Relaxed surfaces of Sc3Ga4 (Immm)

Miller indices refer to the conventional cell with roughly a = 3.4 Å, b = 4.1 Å, c = 18.0 Å. A slab's termination, or an adsorbate's site, needn't be the most stable one. Unless it was free, the lattice is the bulk crystal's, which may come from another functional.

A (001) slab (8 Ga and 6 Sc atoms), relaxed in PBEsol:
14
Lattice="3.394 0 0 0 4.1481 0 0 0 30.9872" pbc="T T F"
Sc 1.697 0 7.582
Ga 0 2.074 8.269
Ga 0 0 9.763
Sc 1.697 2.074 10.932
Ga 0 0 12.195
Ga 0 2.074 13.634
Sc 1.697 0 14.502
Sc 0 2.074 16.485
Ga 1.697 0 17.354
Ga 1.697 2.074 18.793
Sc 0 0 20.055
Ga 1.697 2.074 21.224
Ga 1.697 0 22.718
Sc 0 2.074 23.405

A (112) slab (20 Ga and 15 Sc atoms), relaxed in PBEsol with the first 9 atoms held:
35
Lattice="5.3597 0 0 -0.5306 9.4093 0 0 0 26.0285" pbc="T T F"
Ga 1.605 5.758 11.011
Ga 2.136 1.451 12.495
Sc 4.816 2.286 12.737
Ga 3.21 6.773 12.674
Sc 0.531 7.943 13.014
Sc 2.136 4.19 13.291
Ga 3.21 9.112 13.354
Ga 4.816 5.025 13.534
Ga -0.014 0.718 15.017
Ga 0.764 2.806 7.603
Sc 3.577 3.678 7.72
Ga 1.79 8.115 7.767
Sc 5.267 0.044 8.055
Sc 0.94 5.594 8.247
Ga 2.563 1.103 8.314
Ga 3.576 6.502 8.52
Ga 4.289 2.172 9.931
Ga -0.033 7.489 10.127
Sc 1.64 3.041 10.261
Sc 2.698 8.7 10.547
Sc 4.305 4.89 10.722
Ga 0.512 0.422 10.875
Ga 1.08 6.054 15.153
Sc 2.646 1.586 15.306
Sc 3.723 7.185 15.482
Sc -0.049 3.435 15.768
Ga 1.094 8.396 15.901
Ga 2.662 4.304 16.098
Ga 2.845 9.384 17.508
Ga 4.389 5.373 17.715
Sc 0.651 0.882 17.782
Sc 1.684 6.432 17.973
Sc 3.375 2.798 18.309
Ga 4.631 7.771 18.262
Ga 0.828 3.67 18.425

A (110) slab (32 Ga and 24 Sc atoms), relaxed in PBEsol with the first 22 atoms held:
56
Lattice="5.3597 0 0 0 18.0703 0 0 0 25.4072" pbc="T T F"
Ga 2.136 2.656 11.39
Sc 4.816 3.526 11.39
Sc 2.136 5.509 11.39
Ga 4.816 6.379 11.39
Ga 4.816 11.692 11.39
Sc 2.136 12.561 11.39
Sc 4.816 14.544 11.39
Ga 2.136 15.414 11.39
Sc 1.061 0 12.704
Ga 3.741 1.218 12.704
Ga 1.061 7.817 12.704
Sc 3.741 9.035 12.704
Ga 1.061 10.253 12.704
Ga 3.741 16.852 12.704
Ga 5.346 2.656 14.017
Sc 2.666 3.526 14.017
Sc 5.346 5.509 14.017
Ga 2.666 6.379 14.017
Ga 2.666 11.692 14.017
Sc 5.346 12.561 14.017
Sc 2.666 14.544 14.017
Ga 5.346 15.414 14.017
Ga 5.035 7.796 7.615
Sc 2.544 9.035 7.64
Ga 5.035 10.275 7.615
Sc 1.487 3.512 8.81
Sc 4.172 5.485 8.762
Ga 1.455 6.417 8.772
Ga 1.455 11.654 8.772
Sc 4.172 12.585 8.762
Sc 1.487 14.558 8.81
Ga 4.025 2.606 8.865
Ga 4.025 15.465 8.865
Sc 3.193 0 10.041
Ga 0.45 1.216 10.091
Ga 3.175 7.806 10.114
Ga 3.175 10.265 10.114
Ga 0.45 16.855 10.091
Sc 0.547 9.035 10.171
Sc 4.255 0 15.236
Ga 1.627 1.229 15.293
Ga 4.352 7.819 15.317
Ga 4.352 10.251 15.317
Ga 1.627 16.841 15.293
Sc 1.61 9.035 15.366
Ga 0.777 6.429 16.542
Ga 0.777 11.641 16.542
Ga 3.347 2.619 16.635
Sc 0.63 3.55 16.645
Sc 3.315 5.523 16.597
Sc 3.315 12.548 16.597
Sc 0.63 14.521 16.645
Ga 3.347 15.452 16.635
Sc 2.258 0 17.767
Ga 5.126 1.24 17.792
Ga 5.126 16.831 17.792

A (105) slab (20 Ga and 15 Sc atoms), relaxed in PBEsol:
35
Lattice="4.1481 0 0 -2.074 12.3948 0 0 0 25.9593" pbc="T T F"
Ga 0 4.758 7.72
Ga 0 12.249 7.663
Sc 2.074 3.05 8.14
Sc 0 7.854 8.061
Sc 2.074 10.578 8.095
Ga 0 0.938 8.5
Ga 2.074 6.011 8.62
Ga 0 10.107 9.868
Ga 0 2.803 10.103
Sc 2.074 8.244 10.411
Sc 0 5.673 10.478
Sc 2.074 0.773 10.62
Ga 2.074 11.052 10.984
Ga 2.074 3.818 11.145
Ga 0 7.746 12.376
Ga 0 0.436 12.707
Sc 0 3.337 12.966
Sc 2.074 5.966 12.993
Sc 0 10.849 12.98
Ga 2.074 8.867 13.253
Ga 2.074 1.557 13.583
Ga 0 5.486 14.815
Ga 2.074 10.645 14.975
Sc 0 8.53 15.339
Sc 0 1.059 15.548
Sc 2.074 3.63 15.482
Ga 2.074 6.5 15.856
Ga 0 11.591 16.091
Ga 0 3.292 17.339
Ga 2.074 8.365 17.459
Sc 0 6.253 17.82
Sc 2.074 1.449 17.898
Sc 2.074 11.12 17.864
Ga 2.074 4.545 18.239
Ga 0 9.449 18.296
